Relaxed structures from a DFT study of Mg on Zn's site next to a vacancy of Ga in InGaZnO4 (P2/m); Ga and Zn ordered in rows

They can include metastable forms, forms that only their symmetry keeps from distorting, and reference structures, such as a clean host or a free molecule. Many lattices were held, and may come from another functional. Learned potentials proposed many of the starting structures, and made any amorphous part.

A supercell with the defect (23 Ga, 24 In, 1 Mg, 96 O and 23 Zn atoms, charge -3), relaxed in r2SCAN:
167
Lattice="-6.6269 -7.6318 8.5523 -6.6422 7.5823 -8.6074 -3.3892 -9.5682 -8.6349" pbc="T T T"
Mg -10.013 -1.996 -17.135
O -9.961 -2.232 -15.161
Ga -8.37 -2.931 -14.72
O -13.317 -5.78 -12.844
O -6.701 -5.77 -12.788
O -8.351 -2.928 -12.788
O -9.989 -5.749 -12.723
O -11.656 -2.917 -12.691
O -8.317 2.814 -12.68
O -10.02 -0.076 -12.646
In -11.667 -4.821 -11.699
In -8.36 -4.815 -11.671
In -6.694 -1.959 -11.665
In -10.01 -1.935 -11.693
In -8.387 0.871 -11.711
O -11.659 -6.734 -10.703
O -8.392 -6.712 -10.558
O -5.159 -6.68 -10.569
O -6.736 -3.859 -10.65
O -8.326 -1.042 -10.617
O -10.011 -3.855 -10.546
Zn -11.692 -6.759 -8.708
Zn -6.697 -3.845 -8.67
Zn -8.353 -0.997 -8.669
Ga -8.367 -6.752 -8.605
Ga -10.027 -3.883 -8.608
Ga -5.028 -0.975 -8.589
Ga -6.688 1.869 -8.598
O -13.326 -7.8 -8.532
O -6.795 -7.751 -8.479
Ga -14.985 -6.755 -8.541
Zn -4.984 -6.719 -8.481
O -8.407 -4.854 -8.408
O -4.977 -4.683 -8.379
O -10.06 -1.995 -8.369
O -6.71 3.749 -8.394
O -9.981 -7.678 -8.33
O -11.634 -4.814 -8.317
O -6.633 -1.891 -8.276
O -8.295 0.946 -8.261
O -14.841 -6.678 -6.665
O -13.377 -9.675 -6.506
O -6.75 -9.617 -6.466
O -8.406 -6.762 -6.472
O -5.199 -6.552 -6.502
O -10.046 -3.912 -6.459
O -8.358 4.696 -6.456
O -11.611 -6.725 -6.371
O -13.257 -3.837 -6.354
O -6.64 -3.78 -6.35
O -3.415 -3.843 -6.426
O -11.69 -1.01 -6.435
O -5.047 -0.98 -6.422
O -6.692 1.866 -6.44
O -9.972 -9.564 -6.345
O -8.281 -0.953 -6.33
O -9.949 1.882 -6.315
O -4.881 4.74 -6.337
Ga -8.352 -10.533 -6.166
Ga -10.004 -7.678 -6.171
Ga -11.666 -4.844 -6.182
Ga -6.655 -1.915 -6.152
Ga -8.307 0.939 -6.15
Zn -11.679 -10.57 -6.103
Zn -5.01 -10.476 -6.061
Zn -13.377 -7.728 -6.116
Zn -6.654 -7.675 -6.065
Zn -8.314 -4.826 -6.102
Ga -5.02 -4.792 -6.146
Zn -9.992 -1.969 -6.084
Zn -6.629 3.824 -6.069
Zn -3.341 -1.922 -6.047
Zn -4.984 0.956 -6.045
O -8.341 -10.53 -4.226
O -9.999 -7.672 -4.224
O -11.65 -4.842 -4.235
O -5.018 -4.773 -4.192
O -13.288 -1.973 -4.21
O -6.653 -1.935 -4.207
O -8.29 0.933 -4.216
O -11.653 -10.544 -4.119
O -13.288 -7.69 -4.127
O -6.676 -7.66 -4.082
O -8.3 -4.802 -4.109
O -9.966 -1.95 -4.106
O -3.309 -1.909 -4.065
O -4.955 0.963 -4.069
O -9.992 -13.441 -3.998
O -11.648 0.937 -3.981
In -8.333 -12.42 -3.073
In -10.001 -9.573 -3.131
In -6.675 -9.56 -3.075
In -11.665 -6.73 -3.111
In -8.325 -6.717 -3.083
In -4.988 -6.713 -3.105
In -13.309 -3.885 -3.112
In -9.98 -3.874 -3.115
In -6.655 -3.857 -3.075
In -3.348 -3.833 -3.067
In -8.301 -0.997 -3.116
In -4.99 -0.973 -3.081
In -9.936 1.876 -3.061
In -6.629 1.892 -3.078
In -11.666 -12.448 -3.047
In -11.627 -1.013 -3.021
In -1.668 -0.968 -3.006
In -3.313 1.897 -2.993
O -6.682 -11.46 -2.071
O -8.369 -8.634 -2.077
O -10.009 -5.787 -2.089
O -11.645 -2.983 -2.095
O -5.029 -2.88 -2.055
O -6.666 -0.039 -2.078
O -8.181 -14.241 -1.955
O -9.995 -11.424 -2.002
O -11.645 -8.623 -1.974
O -13.321 -5.796 -1.981
O -6.656 -5.764 -1.96
O -3.38 -5.698 -2.018
O -8.311 -2.909 -1.971
O -9.89 -0.061 -2.004
O -5.062 -8.625 -1.896
O -1.69 -2.903 -1.919
O -3.37 -0.038 -1.938
O -9.914 -15.272 -0.274
Zn -6.703 -11.466 -0.083
Ga -10.004 -11.437 -0.051
Zn -8.325 -8.599 -0.099
Zn -9.956 -5.773 -0.1
Zn -3.369 -5.729 -0.062
Zn -11.598 -2.918 -0.097
Zn -5.012 -2.895 -0.07
Zn -6.645 -0.03 -0.099
Ga -5.039 -8.599 0.018
Ga -6.669 -5.768 -0.006
Ga -8.294 -2.928 -0.021
Ga -1.7 -2.86 0.033
Ga -9.928 -0.082 -0.044
Ga -3.358 -0.042 0.011
O -8.414 -12.38 0.091
O -11.501 -1.003 0.104
O -1.76 -0.994 0.137
O -10.036 -9.55 0.19
O -11.688 -6.722 0.169
O -5.06 -6.721 0.213
O -6.694 -3.894 0.163
O -8.312 -1.055 0.194
O -6.642 -9.527 0.336
O -8.267 -6.682 0.274
O -9.89 -3.85 0.286
O -3.311 -3.797 0.341
O -4.968 -0.97 0.331
O -6.692 -5.766 2.155
O -8.294 -2.946 2.161
O -8.257 -8.549 2.28
O -9.877 -5.731 2.26
O -4.957 -2.859 2.296
Zn -8.361 -12.467 2.495
Ga -6.648 -9.546 2.462
Ga -9.91 -3.847 2.467
Ga -3.315 -3.804 2.47
Ga -8.271 -6.685 2.56
Zn -5.013 -6.675 2.657
Zn -6.628 -3.87 2.674
O -8.274 -6.675 4.477
In -6.594 -5.718 5.938
O -6.665 -7.767 6.607
